Relaxed structures: Fm-3m SrO(100) on Pnna GeAsSe(001)

4 cells of SrO(100) on 1 of GeAsSe(001), with [001] along [100]; the film is strained by −1.1% and −1.1% in the plane and +0.8% along its normal. The learned potential PET-MAD placed the film on the substrate, for up to three pairs of terminations. DFT then relaxed up to 6 Å on each side of the interface, with the rest of the substrate held and the rest of the film rigid, and the same atoms of each slab alone.

The interface (16 As, 16 Ge, 28 O, 16 Se and 28 Sr atoms), relaxed in r2SCAN+rVV10:
104
Lattice="5.0911 0 0 0 10.1889 0 0 0 53.76" pbc="T T F"
Se 4.739 1.583 6.906
Se 2.9 8.609 6.904
As 2.148 4.232 7.182
As 0.402 5.965 7.18
Ge 3.823 0 8.388
Ge 1.03 2.556 8.58
Ge 1.521 7.64 8.582
Ge 3.821 5.096 8.784
As 2.145 0.879 9.98
As 0.406 9.315 9.986
Se 4.718 3.491 10.26
Se 2.925 6.698 10.26
Se 2.181 3.502 12.883
Se 0.365 6.687 12.883
As 4.691 0.873 13.118
As 2.945 9.316 13.118
Ge 1.273 5.094 14.369
Ge 3.595 2.547 14.544
Ge 4.041 7.642 14.544
Ge 1.273 0 14.72
As 4.691 4.222 15.971
As 2.945 5.967 15.971
Se 2.181 1.592 16.206
Se 0.365 8.597 16.206
Se 4.726 1.592 18.805
Se 2.91 8.597 18.805
As 2.146 4.222 19.04
As 0.4 5.967 19.04
Ge 3.818 0 20.29
Ge 1.05 2.547 20.466
Ge 1.496 7.642 20.466
Ge 3.818 5.094 20.642
As 2.146 0.873 21.892
As 0.4 9.316 21.892
Se 4.726 3.502 22.127
Se 2.91 6.687 22.127
Se 2.199 3.506 24.763
Se 0.333 6.662 24.764
As 4.681 0.857 25.042
As 2.941 9.31 25.041
Ge 1.266 5.083 26.249
Ge 3.584 2.549 26.446
Ge 4.037 7.618 26.446
Ge 1.266 10.177 26.636
As 4.686 4.224 27.858
As 2.936 5.943 27.858
Se 2.087 1.665 28.083
Se 0.444 8.501 28.083
Sr 2.552 1.252 31.327
Sr 0.002 3.802 31.29
Sr 2.532 6.376 31.289
Sr 5.073 8.926 31.326
O 0.006 1.27 31.402
O 2.548 3.815 31.355
O 5.077 6.364 31.355
O 2.528 8.908 31.402
O 2.544 1.271 33.868
Sr 5.089 1.272 33.888
Sr 2.542 3.818 33.869
O 5.088 3.819 33.85
O 2.537 6.359 33.85
Sr 5.083 6.36 33.869
Sr 2.536 8.906 33.888
O 5.081 8.907 33.868
Sr 2.54 1.268 36.462
O 5.085 1.268 36.462
O 2.54 3.816 36.462
Sr 5.085 3.816 36.462
Sr 2.54 6.363 36.462
O 5.085 6.363 36.462
O 2.54 8.91 36.462
Sr 5.085 8.91 36.462
O 2.54 1.268 39.057
Sr 5.085 1.268 39.057
Sr 2.54 3.816 39.057
O 5.085 3.816 39.057
O 2.54 6.363 39.057
Sr 5.085 6.363 39.057
Sr 2.54 8.91 39.057
O 5.085 8.91 39.057
Sr 2.54 1.268 41.652
O 5.085 1.268 41.652
O 2.54 3.816 41.652
Sr 5.085 3.816 41.652
Sr 2.54 6.363 41.652
O 5.085 6.363 41.652
O 2.54 8.91 41.652
Sr 5.085 8.91 41.652
O 2.538 1.267 44.243
Sr 5.085 1.268 44.247
Sr 2.54 3.816 44.247
O 5.084 3.814 44.243
O 2.538 6.362 44.243
Sr 5.085 6.363 44.247
Sr 2.54 8.91 44.247
O 5.084 8.909 44.243
O 5.084 1.262 46.739
O 2.538 3.809 46.739
O 5.084 6.356 46.739
O 2.538 8.903 46.739
Sr 2.539 1.266 46.815
Sr 5.084 3.813 46.815
Sr 2.539 6.36 46.815
Sr 5.084 8.907 46.815

The strained slab of Fm-3m SrO(100) alone (28 O and 28 Sr atoms), relaxed in r2SCAN+rVV10:
56
Lattice="5.0911 0 0 0 10.1889 0 0 0 28.8" pbc="T T F"
Sr 2.541 1.268 6.66
O 5.086 1.266 6.721
O 2.541 3.814 6.721
Sr 5.086 3.815 6.66
Sr 2.541 6.362 6.66
O 5.086 6.361 6.721
O 2.541 8.908 6.721
Sr 5.086 8.909 6.66
O 2.541 1.268 9.195
Sr 5.086 1.268 9.221
Sr 2.541 3.816 9.221
O 5.086 3.815 9.195
O 2.541 6.363 9.195
Sr 5.086 6.363 9.221
Sr 2.541 8.91 9.221
O 5.086 8.91 9.195
Sr 2.542 1.27 11.805
O 5.087 1.27 11.805
O 2.542 3.817 11.805
Sr 5.087 3.817 11.805
Sr 2.542 6.364 11.805
O 5.087 6.364 11.805
O 2.542 8.911 11.805
Sr 5.087 8.911 11.805
O 2.542 1.27 14.4
Sr 5.087 1.27 14.4
Sr 2.542 3.817 14.4
O 5.087 3.817 14.4
O 2.542 6.364 14.4
Sr 5.087 6.364 14.4
Sr 2.542 8.911 14.4
O 5.087 8.911 14.4
Sr 2.542 1.27 16.995
O 5.087 1.27 16.995
O 2.542 3.817 16.995
Sr 5.087 3.817 16.995
Sr 2.542 6.364 16.995
O 5.087 6.364 16.995
O 2.542 8.911 16.995
Sr 5.087 8.911 16.995
O 2.54 1.268 19.586
Sr 5.087 1.27 19.59
Sr 2.542 3.817 19.59
O 5.085 3.815 19.586
O 2.54 6.363 19.586
Sr 5.087 6.364 19.59
Sr 2.542 8.911 19.59
O 5.085 8.91 19.586
O 5.086 1.262 22.083
O 2.54 3.81 22.083
O 5.086 6.357 22.083
O 2.54 8.904 22.083
Sr 2.54 1.267 22.158
Sr 5.086 3.814 22.158
Sr 2.54 6.361 22.158
Sr 5.086 8.908 22.158
